Relaxed structures from a DFT study of Sb on Si's site next to a vacancy of Ge in SiGe (F-43m)

They can include metastable forms and reference structures, such as a clean host or a free molecule. Learned potentials proposed many of the starting structures, and made any amorphous part.

A periodic cell (Ge107SbSi107, net moment 1 μB), relaxed in HSE06:
215
Lattice="-0.0001 0 -16.6403 16.6402 0 0.0001 0 -16.6402 0" pbc="T T T"
Ge 16.552 -16.585 -16.618
Ge 11.075 -11.093 -16.638
Ge 2.78 -8.303 -16.627
Ge 8.306 -8.307 -16.629
Ge 13.867 -8.326 -16.637
Ge 11.096 -5.554 -16.637
Ge 5.56 -5.5 -16.597
Ge 16.631 -5.531 -16.625
Ge 8.334 -2.778 -16.636
Si 4.173 -1.792 -15.608
Si 1.402 -15.296 -15.268
Si 6.907 -15.298 -15.267
Si 12.478 -15.251 -15.254
Si 4.155 -12.493 -15.261
Si 9.689 -12.495 -15.256
Si 15.274 -12.496 -15.258
Si 1.395 -9.704 -15.251
Si 12.487 -9.726 -15.25
Si 1.404 -4.13 -15.284
Si 9.716 -1.39 -15.253
Si 6.927 -9.709 -15.249
Si 9.728 -6.955 -15.246
Si 4.174 -6.921 -15.242
Si 15.244 -6.933 -15.242
Si 7.009 -4.2 -15.214
Si 12.477 -4.164 -15.25
Si 15.226 -1.387 -15.239
Ge 2.807 -0.226 -14.081
Ge 0.025 -13.891 -13.869
Ge 5.535 -13.9 -13.885
Ge 11.087 -13.869 -13.869
Ge 2.778 -11.1 -13.869
Ge 8.308 -11.106 -13.867
Ge 13.883 -11.111 -13.868
Ge 0.002 -8.32 -13.867
Ge 5.549 -8.321 -13.859
Ge 11.105 -8.344 -13.859
Ge 13.855 -5.555 -13.859
Ge 2.769 -5.532 -13.882
Ge 5.56 -2.817 -13.914
Ge 11.096 -2.777 -13.86
Ge 16.631 -2.788 -13.883
Ge 8.317 -0.011 -13.875
Ge 13.85 0.001 -13.854
Ge 8.374 -5.579 -13.835
Si 4.143 -15.374 -12.599
Si 9.699 -15.259 -12.485
Si 15.261 -15.262 -12.484
Si 1.395 -12.493 -12.485
Si 6.918 -12.501 -12.488
Si 12.482 -12.487 -12.483
Si 4.161 -9.711 -12.478
Si 9.701 -9.721 -12.477
Si 15.26 -9.713 -12.48
Si 1.386 -6.929 -12.485
Si 6.943 -6.943 -12.471
Si 12.477 -6.946 -12.468
Si 4.174 -4.172 -12.493
Si 9.728 -4.168 -12.459
Si 15.244 -4.172 -12.481
Si 1.402 -1.416 -12.525
Si 6.92 -1.403 -12.509
Si 12.474 -1.39 -12.469
Ge 2.784 -13.933 -11.157
Ge 8.314 -13.873 -11.098
Ge 13.871 -13.873 -11.099
Ge 0.009 -11.101 -11.094
Ge 5.543 -11.104 -11.095
Ge 11.096 -11.1 -11.094
Ge 2.774 -8.319 -11.095
Ge 8.321 -8.331 -11.083
Ge 13.875 -8.326 -11.087
Ge 5.549 -5.555 -11.093
Ge 11.105 -5.555 -11.07
Ge 0.002 -5.547 -11.094
Ge 2.78 -2.787 -11.111
Ge 8.307 -2.785 -11.106
Ge 13.867 -2.777 -11.088
Ge 0.024 -0.013 -11.122
Ge 5.536 -0.021 -11.123
Ge 11.083 -0.004 -11.092
Si 1.393 -15.265 -9.723
Si 6.917 -15.263 -9.725
Si 12.48 -15.257 -9.714
Si 4.154 -12.51 -9.734
Si 9.704 -12.485 -9.71
Si 15.254 -12.481 -9.711
Si 1.389 -9.707 -9.707
Si 6.928 -9.714 -9.7
Si 12.479 -9.709 -9.705
Si 4.161 -6.936 -9.703
Si 9.701 -6.937 -9.693
Si 15.26 -6.934 -9.7
Si 1.395 -4.163 -9.71
Si 6.927 -4.165 -9.705
Si 12.487 -4.164 -9.687
Si 4.157 -1.396 -9.717
Si 9.69 -1.392 -9.717
Si 15.273 -1.393 -9.721
Ge 0.009 -13.867 -8.334
Ge 5.543 -13.872 -8.327
Ge 11.094 -13.868 -8.326
Ge 2.78 -11.091 -8.323
Ge 8.321 -11.095 -8.319
Ge 13.869 -11.093 -8.321
Ge 0.009 -8.32 -8.313
Ge 5.544 -8.319 -8.31
Ge 11.096 -8.32 -8.314
Ge 2.778 -5.545 -8.314
Ge 8.308 -5.547 -8.308
Ge 13.883 -5.546 -8.303
Ge 0.011 -2.775 -8.321
Ge 5.541 -2.775 -8.319
Ge 11.075 -2.776 -8.321
Ge 2.777 -0.004 -8.326
Ge 8.308 -0.003 -8.332
Ge 13.878 -0.003 -8.339
Si 12.479 -1.385 -6.957
Si 4.159 -15.256 -6.934
Si 9.698 -15.252 -6.947
Si 15.254 -15.248 -6.948
Si 1.388 -12.474 -6.94
Si 6.927 -12.476 -6.938
Si 12.477 -12.477 -6.937
Si 4.154 -9.68 -6.904
Si 9.704 -9.704 -6.929
Si 15.254 -9.703 -6.932
Si 1.395 -6.929 -6.921
Si 6.918 -6.926 -6.913
Si 12.482 -6.93 -6.927
Si 4.155 -4.153 -6.921
Si 9.689 -4.158 -6.919
Si 15.274 -4.156 -6.917
Si 1.393 -1.387 -6.931
Si 6.93 -1.387 -6.936
Ge 11.097 -16.635 -5.57
Ge 16.636 -16.636 -5.56
Ge 2.772 -13.862 -5.552
Ge 8.319 -13.859 -5.555
Ge 13.871 -13.859 -5.555
Ge 13.855 -2.772 -5.561
Ge 5.554 -16.638 -5.549
Ge 0.009 -11.08 -5.547
Ge 5.543 -11.087 -5.542
Ge 11.094 -11.088 -5.546
Ge 2.784 -8.257 -5.481
Ge 8.314 -8.316 -5.541
Ge 13.871 -8.315 -5.541
Ge 0.025 -5.545 -5.523
Ge 5.535 -5.528 -5.514
Ge 11.087 -5.545 -5.545
Ge 2.776 -2.763 -5.527
Ge 8.3 -2.767 -5.525
Si 1.369 -15.242 -4.172
Si 6.942 -15.248 -4.165
Si 12.467 -15.238 -4.176
Si 4.159 -12.48 -4.158
Si 9.698 -12.467 -4.162
Si 15.254 -12.466 -4.165
Si 6.917 -9.688 -4.151
Si 12.48 -9.7 -4.157
Si 9.699 -6.929 -4.155
Si 15.261 -6.929 -4.152
Si 12.478 -4.16 -4.163
Si 9.724 -1.383 -4.176
Si 15.218 -1.359 -4.184
Si 1.393 -9.691 -4.149
Si 1.402 -4.146 -4.118
Si 6.907 -4.147 -4.116
Si 4.178 -1.381 -4.149
Si 4.143 -6.815 -4.04
Ge 2.791 -16.602 -2.812
Ge 8.365 -16.616 -2.798
Ge 13.839 -16.628 -2.786
Ge 5.554 -13.865 -2.776
Ge 16.636 -13.854 -2.778
Ge 11.097 -13.844 -2.779
Ge 2.777 -11.088 -2.769
Ge 8.308 -11.082 -2.771
Ge 13.878 -11.075 -2.771
Ge 0.024 -8.292 -2.76
Ge 5.536 -8.291 -2.753
Ge 11.083 -8.321 -2.77
Ge 13.85 -5.56 -2.775
Ge 8.317 -5.539 -2.763
Ge 11.095 -2.774 -2.778
Ge 16.552 -2.796 -2.829
Ge 5.536 -2.74 -2.697
Ge 2.807 -5.333 -2.548
Si 4.178 -15.265 -1.393
Si 9.724 -15.238 -1.391
Si 15.218 -15.229 -1.414
Si 1.393 -12.483 -1.387
Si 6.931 -12.478 -1.386
Si 12.479 -12.457 -1.389
Si 4.157 -9.697 -1.378
Si 9.69 -9.697 -1.381
Si 15.273 -9.692 -1.381
Si 1.402 -6.889 -1.358
Si 6.92 -6.905 -1.371
Si 12.474 -6.945 -1.384
Si 9.716 -4.161 -1.383
Si 15.226 -4.175 -1.387
Si 7.001 -1.359 -1.415
Si 12.473 -1.385 -1.389
Sb 1.562 -1.626 -1.148
Si 4.173 -3.806 -0.981
Ge 11.095 -16.636 0
Ge 2.776 -13.887 -0.01
Ge 8.3 -13.889 -0.007
Ge 13.855 -13.852 -0.001
Ge 0.011 -11.093 0.001
Ge 5.541 -11.095 0.002
Ge 13.855 -2.773 0
Ge 5.536 -0.077 -0.034

A periodic cell (Ge107SbSi107, charge -2, net moment 1 μB), relaxed in HSE06:
215
Lattice="-0.0001 0 -16.6403 16.6402 0 0.0001 0 -16.6402 0" pbc="T T T"
Ge 11.122 -16.633 -16.638
Ge 2.611 -14.014 -16.591
Ge 5.507 -11.133 -16.631
Ge 16.633 -11.122 -16.638
Ge 2.768 -8.325 -16.637
Ge 8.324 -8.324 -16.636
Ge 0.007 -5.522 -16.637
Ge 11.132 -5.507 -16.631
Ge 2.801 -2.801 -16.623
Ge 8.325 -2.768 -16.637
Ge 14.014 -2.611 -16.591
Ge 5.522 -0.007 -16.637
Si 1.049 -15.569 -15.379
Si 15.569 -1.049 -15.379
Si 6.921 -15.26 -15.258
Si 12.518 -15.239 -15.259
Si 4.081 -12.558 -15.279
Si 9.71 -12.482 -15.255
Si 15.239 -12.518 -15.259
Si 1.377 -9.721 -15.26
Si 6.917 -9.724 -15.259
Si 12.482 -9.71 -15.255
Si 4.157 -6.935 -15.252
Si 9.724 -6.917 -15.259
Si 15.259 -6.921 -15.258
Si 6.934 -4.157 -15.252
Si 12.558 -4.081 -15.279
Si 9.721 -1.377 -15.259
Si 1.389 -4.143 -15.227
Si 4.143 -1.39 -15.227
Ge 2.694 -16.622 -13.91
Ge 0.004 -13.933 -13.909
Ge 5.52 -13.878 -13.876
Ge 11.105 -13.872 -13.877
Ge 2.761 -11.118 -13.877
Ge 8.316 -11.098 -13.871
Ge 13.872 -11.105 -13.877
Ge -0.001 -8.322 -13.873
Ge 5.543 -8.327 -13.87
Ge 11.098 -8.316 -13.871
Ge 2.769 -5.55 -13.861
Ge 8.327 -5.544 -13.87
Ge 13.878 -5.52 -13.876
Ge 5.55 -2.769 -13.861
Ge 11.118 -2.761 -13.877
Ge 16.621 -2.694 -13.91
Ge 8.321 0.001 -13.873
Ge 13.933 -0.004 -13.909
Si 4.126 -15.276 -12.509
Si 9.712 -15.251 -12.488
Si 15.236 -15.237 -12.471
Si 1.366 -12.516 -12.51
Si 6.92 -12.489 -12.494
Si 12.479 -12.479 -12.481
Si 4.152 -9.722 -12.492
Si 9.705 -9.705 -12.486
Si 15.251 -9.712 -12.488
Si 1.386 -6.939 -12.478
Si 6.935 -6.935 -12.485
Si 12.489 -6.92 -12.494
Si 4.161 -4.161 -12.476
Si 9.722 -4.152 -12.492
Si 15.276 -4.126 -12.508
Si 1.402 -1.402 -12.473
Si 6.939 -1.386 -12.478
Si 12.516 -1.366 -12.51
Ge 2.766 -13.875 -11.107
Ge 8.314 -13.87 -11.103
Ge 13.86 -13.86 -11.079
Ge -0.001 -11.11 -11.111
Ge 5.542 -11.1 -11.099
Ge 11.091 -11.092 -11.097
Ge 2.771 -8.331 -11.099
Ge 8.32 -8.32 -11.095
Ge 13.87 -8.314 -11.103
Ge 0 -5.533 -11.108
Ge 5.549 -5.549 -11.095
Ge 11.1 -5.543 -11.099
Ge 2.778 -2.778 -11.079
Ge 8.331 -2.771 -11.099
Ge 13.875 -2.766 -11.107
Ge -0.001 0 -11.105
Ge 5.533 0 -11.108
Ge 11.11 0.001 -11.111
Si 1.381 -15.256 -9.71
Si 6.925 -15.257 -9.717
Si 12.474 -15.25 -9.702
Si 4.152 -12.488 -9.715
Si 9.7 -12.481 -9.712
Si 15.25 -12.474 -9.702
Si 1.381 -9.718 -9.718
Si 6.93 -9.711 -9.71
Si 12.481 -9.701 -9.712
Si 4.159 -6.941 -9.711
Si 9.71 -6.93 -9.71
Si 15.257 -6.925 -9.716
Si 1.389 -4.166 -9.702
Si 6.941 -4.159 -9.711
Si 12.488 -4.152 -9.715
Si 4.166 -1.389 -9.702
Si 9.717 -1.381 -9.718
Si 15.256 -1.381 -9.71
Ge 8.322 -16.638 -8.33
Ge 13.867 -16.638 -8.319
Ge 5.541 -13.87 -8.323
Ge 11.084 -13.865 -8.317
Ge 16.638 -13.867 -8.319
Ge 2.769 -11.096 -8.327
Ge 8.317 -11.095 -8.32
Ge 13.865 -11.084 -8.317
Ge 5.545 -8.324 -8.319
Ge 11.095 -8.317 -8.32
Ge 16.638 -8.322 -8.33
Ge 2.773 -5.557 -8.318
Ge 8.324 -5.545 -8.319
Ge 13.87 -5.541 -8.323
Ge -0.001 -2.772 -8.321
Ge 5.557 -2.773 -8.318
Ge 11.096 -2.769 -8.326
Ge 2.772 0.001 -8.321
Si 4.154 -15.253 -6.929
Si 9.7 -15.254 -6.929
Si 15.252 -15.252 -6.927
Si 1.382 -12.474 -6.935
Si 6.927 -12.484 -6.932
Si 12.478 -12.478 -6.935
Si 4.156 -9.712 -6.933
Si 9.707 -9.707 -6.933
Si 15.254 -9.7 -6.929
Si 1.385 -6.944 -6.933
Si 6.934 -6.934 -6.934
Si 12.483 -6.927 -6.932
Si 4.165 -4.165 -6.937
Si 9.712 -4.156 -6.933
Si 15.253 -4.155 -6.929
Si 1.382 -1.382 -6.932
Si 6.944 -1.385 -6.932
Si 12.474 -1.382 -6.935
Ge 2.776 -2.776 -5.556
Ge 11.098 -16.63 -5.54
Ge 2.762 -13.863 -5.547
Ge 8.311 -13.868 -5.539
Ge 13.861 -13.861 -5.544
Ge 5.54 -11.098 -5.542
Ge 11.092 -11.092 -5.543
Ge 16.63 -11.098 -5.54
Ge 2.769 -8.331 -5.539
Ge 8.32 -8.32 -5.544
Ge 13.868 -8.311 -5.539
Ge 0.002 -5.549 -5.547
Ge 5.549 -5.549 -5.542
Ge 11.098 -5.54 -5.542
Ge 8.331 -2.769 -5.539
Ge 13.863 -2.762 -5.547
Ge -0.001 0.001 -5.536
Ge 5.549 -0.002 -5.547
Si 4.151 -12.484 -4.152
Si 9.706 -12.483 -4.154
Si 6.931 -9.709 -4.158
Si 12.483 -9.706 -4.154
Si 4.159 -6.939 -4.156
Si 9.709 -6.931 -4.158
Si 1.394 -4.16 -4.165
Si 6.939 -4.159 -4.156
Si 12.484 -4.151 -4.152
Si 4.16 -1.395 -4.165
Si 6.924 -15.255 -4.146
Si 12.498 -15.26 -4.146
Si 1.365 -15.225 -4.15
Si 15.26 -12.498 -4.146
Si 1.382 -9.72 -4.148
Si 15.254 -6.924 -4.146
Si 9.72 -1.382 -4.148
Si 15.225 -1.365 -4.15
Ge 2.79 -16.615 -2.812
Ge 8.323 -16.638 -2.764
Ge 5.533 -13.869 -2.754
Ge 11.102 -13.865 -2.773
Ge 2.754 -11.12 -2.752
Ge 8.318 -11.094 -2.768
Ge 13.865 -11.102 -2.773
Ge 5.544 -8.328 -2.766
Ge 11.094 -8.318 -2.768
Ge 16.638 -8.323 -2.764
Ge 2.774 -5.549 -2.77
Ge 8.328 -5.544 -2.766
Ge 13.869 -5.533 -2.754
Ge 5.549 -2.774 -2.77
Ge 11.12 -2.754 -2.752
Ge 16.615 -2.79 -2.812
Ge 13.928 -16.562 -2.718
Ge 16.562 -13.928 -2.718
Si 9.719 -15.254 -1.381
Si 4.125 -15.247 -1.37
Si 1.36 -12.535 -1.386
Si 6.928 -12.481 -1.381
Si 12.498 -12.498 -1.374
Si 4.149 -9.721 -1.384
Si 9.71 -9.71 -1.383
Si 15.254 -9.719 -1.381
Si 1.382 -6.929 -1.379
Si 6.94 -6.94 -1.384
Si 12.481 -6.928 -1.381
Si 4.168 -4.168 -1.385
Si 9.721 -4.15 -1.384
Si 15.247 -4.125 -1.37
Si 6.929 -1.382 -1.379
Si 12.535 -1.36 -1.386
Si 15.455 -15.455 -1.171
Sb 1.091 -1.091 -1.097
Ge 13.922 -13.922 -0.063
Ge 8.319 -13.871 0.002
Ge 11.101 -11.101 -0.006
Ge 13.871 -8.319 0.002
Ge 5.554 -5.554 0

A periodic cell (Ge107SbSi107, charge -1), relaxed in HSE06:
215
Lattice="-0.0001 0 -16.6403 16.6402 0 0.0001 0 -16.6402 0" pbc="T T T"
Ge 5.526 -16.634 -16.634
Ge 5.493 -5.493 -16.635
Ge 16.633 -5.526 -16.634
Ge 2.619 -2.619 -16.581
Si 1.459 -15.383 -15.384
Si 15.383 -1.459 -15.384
Si 6.93 -15.256 -15.257
Si 12.524 -15.282 -15.283
Si 9.726 -12.494 -15.261
Si 15.282 -12.524 -15.283
Si 1.387 -9.709 -15.257
Si 6.942 -9.706 -15.252
Si 12.494 -9.726 -15.261
Si 9.706 -6.942 -15.252
Si 15.256 -6.931 -15.257
Si 9.709 -1.388 -15.257
Si 4.174 -12.464 -15.249
Si 4.16 -6.933 -15.248
Si 1.408 -4.175 -15.225
Si 6.933 -4.16 -15.248
Si 12.464 -4.174 -15.249
Si 4.175 -1.408 -15.225
Ge 0.043 -13.962 -13.963
Ge 13.962 -0.043 -13.963
Ge 5.552 -13.864 -13.865
Ge 11.126 -13.889 -13.889
Ge 2.778 -11.091 -13.867
Ge 8.335 -11.102 -13.874
Ge 13.888 -11.126 -13.889
Ge 0 -8.322 -13.87
Ge 5.552 -8.321 -13.866
Ge 11.101 -8.335 -13.874
Ge 8.321 -5.552 -13.866
Ge 13.864 -5.552 -13.865
Ge -0.001 -2.81 -13.855
Ge 11.091 -2.778 -13.867
Ge 2.81 0.001 -13.855
Ge 8.322 -0.001 -13.87
Ge 2.777 -5.568 -13.847
Ge 5.568 -2.777 -13.847
Si 9.726 -15.26 -12.495
Si 15.282 -15.282 -12.525
Si 4.173 -15.248 -12.465
Si 1.395 -12.529 -12.53
Si 6.944 -12.482 -12.483
Si 12.494 -12.494 -12.495
Si 4.161 -9.704 -12.474
Si 9.712 -9.712 -12.482
Si 15.26 -9.726 -12.495
Si 1.386 -6.946 -12.468
Si 6.931 -6.932 -12.473
Si 12.482 -6.944 -12.483
Si 4.163 -4.163 -12.475
Si 9.704 -4.161 -12.474
Si 15.248 -4.174 -12.465
Si 1.393 -1.394 -12.495
Si 6.945 -1.386 -12.468
Si 12.529 -1.395 -12.53
Ge 2.778 -13.866 -11.092
Ge 8.335 -13.873 -11.103
Ge 13.888 -13.889 -11.127
Ge 0.012 -11.122 -11.123
Ge 5.553 -11.094 -11.095
Ge 11.103 -11.103 -11.104
Ge 2.774 -8.321 -11.081
Ge 8.322 -8.322 -11.094
Ge 13.873 -8.335 -11.102
Ge 0 -5.555 -11.084
Ge 11.094 -5.553 -11.094
Ge 5.544 -5.544 -11.081
Ge 2.773 -2.773 -11.094
Ge 8.32 -2.775 -11.081
Ge 13.866 -2.778 -11.092
Ge 0.01 -0.01 -11.103
Ge 5.555 0 -11.084
Ge 11.122 -0.012 -11.123
Si 1.387 -15.256 -9.71
Si 6.942 -15.251 -9.707
Si 12.494 -15.26 -9.727
Si 4.161 -12.474 -9.704
Si 9.712 -12.482 -9.713
Si 15.26 -12.494 -9.727
Si 1.384 -9.713 -9.714
Si 6.932 -9.703 -9.703
Si 12.481 -9.712 -9.713
Si 4.152 -6.924 -9.69
Si 9.702 -6.932 -9.703
Si 15.251 -6.942 -9.707
Si 1.384 -4.156 -9.702
Si 6.923 -4.152 -9.69
Si 12.473 -4.161 -9.704
Si 4.156 -1.384 -9.702
Si 9.713 -1.384 -9.714
Si 15.256 -1.388 -9.71
Ge 0 -13.869 -8.324
Ge 5.552 -13.865 -8.322
Ge 11.101 -13.873 -8.336
Ge 2.774 -11.081 -8.321
Ge 8.322 -11.093 -8.323
Ge 13.873 -11.101 -8.336
Ge 0.001 -8.312 -8.313
Ge 5.544 -8.312 -8.313
Ge 11.093 -8.322 -8.323
Ge 13.865 -5.552 -8.322
Ge 2.765 -5.531 -8.298
Ge 8.312 -5.544 -8.313
Ge -0.001 -2.769 -8.314
Ge 5.53 -2.765 -8.298
Ge 11.08 -2.775 -8.321
Ge 2.769 0.001 -8.314
Ge 8.312 -0.002 -8.313
Ge 13.869 -0.001 -8.323
Si 9.706 -15.251 -6.943
Si 15.256 -15.256 -6.932
Si 4.16 -15.247 -6.933
Si 1.386 -12.467 -6.946
Si 6.931 -12.472 -6.932
Si 12.481 -12.482 -6.945
Si 4.152 -9.689 -6.924
Si 9.702 -9.703 -6.933
Si 15.251 -9.706 -6.943
Si 1.372 -6.902 -6.903
Si 6.921 -6.921 -6.922
Si 12.472 -6.932 -6.932
Si 9.689 -4.152 -6.924
Si 15.247 -4.16 -6.933
Si 4.134 -4.134 -6.896
Si 1.375 -1.375 -6.92
Si 6.902 -1.372 -6.903
Si 12.467 -1.386 -6.946
Ge 8.321 -13.865 -5.553
Ge 13.864 -13.864 -5.554
Ge 2.777 -13.846 -5.568
Ge 0 -11.083 -5.556
Ge 11.094 -11.094 -5.554
Ge 13.865 -8.321 -5.553
Ge 13.846 -2.777 -5.568
Ge 11.083 0 -5.556
Ge 5.492 -16.634 -5.493
Ge 16.633 -16.633 -5.527
Ge 5.544 -11.08 -5.545
Ge 2.765 -8.297 -5.531
Ge 8.312 -8.312 -5.545
Ge 5.53 -5.53 -5.531
Ge 11.08 -5.544 -5.545
Ge 16.634 -5.492 -5.493
Ge 8.297 -2.765 -5.531
Ge 2.741 -2.742 -5.493
Si 1.407 -15.224 -4.176
Si 6.933 -15.247 -4.16
Si 12.463 -15.248 -4.175
Si 4.163 -12.474 -4.164
Si 9.703 -12.473 -4.162
Si 15.248 -12.464 -4.175
Si 1.384 -9.701 -4.157
Si 6.923 -9.689 -4.153
Si 12.473 -9.704 -4.162
Si 9.689 -6.923 -4.153
Si 15.247 -6.933 -4.16
Si 12.474 -4.163 -4.164
Si 9.701 -1.384 -4.157
Si 15.224 -1.407 -4.175
Si 4.134 -6.895 -4.135
Si 1.333 -4.053 -4.053
Si 6.895 -4.134 -4.135
Si 4.053 -1.333 -4.054
Ge 13.852 -16.638 -2.811
Ge 11.091 -13.866 -2.779
Ge 16.638 -13.852 -2.811
Ge 5.567 -13.847 -2.777
Ge 2.773 -11.093 -2.774
Ge 8.32 -11.081 -2.775
Ge 13.866 -11.091 -2.779
Ge -0.001 -8.314 -2.77
Ge 5.531 -8.297 -2.766
Ge 11.08 -8.32 -2.775
Ge 13.847 -5.568 -2.777
Ge 8.297 -5.531 -2.766
Ge 11.093 -2.773 -2.774
Ge 8.313 0.001 -2.77
Ge 2.742 -5.492 -2.742
Ge 5.492 -2.742 -2.742
Ge 2.619 -16.579 -2.62
Ge 16.579 -2.619 -2.62
Si 15.382 -15.382 -1.461
Si 9.709 -15.256 -1.388
Si 4.174 -15.224 -1.408
Si 1.393 -12.494 -1.394
Si 6.945 -12.467 -1.387
Si 12.529 -12.529 -1.396
Si 4.156 -9.701 -1.385
Si 9.713 -9.713 -1.385
Si 15.256 -9.709 -1.388
Si 1.375 -6.919 -1.376
Si 6.903 -6.903 -1.373
Si 12.467 -6.945 -1.387
Si 9.701 -4.157 -1.385
Si 15.224 -4.175 -1.408
Si 6.919 -1.375 -1.376
Si 12.494 -1.393 -1.394
Si 4.054 -4.054 -1.333
Sb 0.601 -0.602 -0.605
Ge 13.962 -13.962 -0.044
Ge 2.81 -13.853 0.001
Ge 8.322 -13.869 -0.001
Ge 0.01 -11.102 -0.011
Ge 5.555 -11.083 -0.001
Ge 11.122 -11.122 -0.012
Ge 2.769 -8.314 0
Ge 8.312 -8.312 -0.002
Ge 13.869 -8.323 -0.001
Ge 11.083 -5.555 -0.001
Ge 8.313 -2.769 0
Ge 13.853 -2.81 0.001
Ge 11.102 -0.01 -0.011
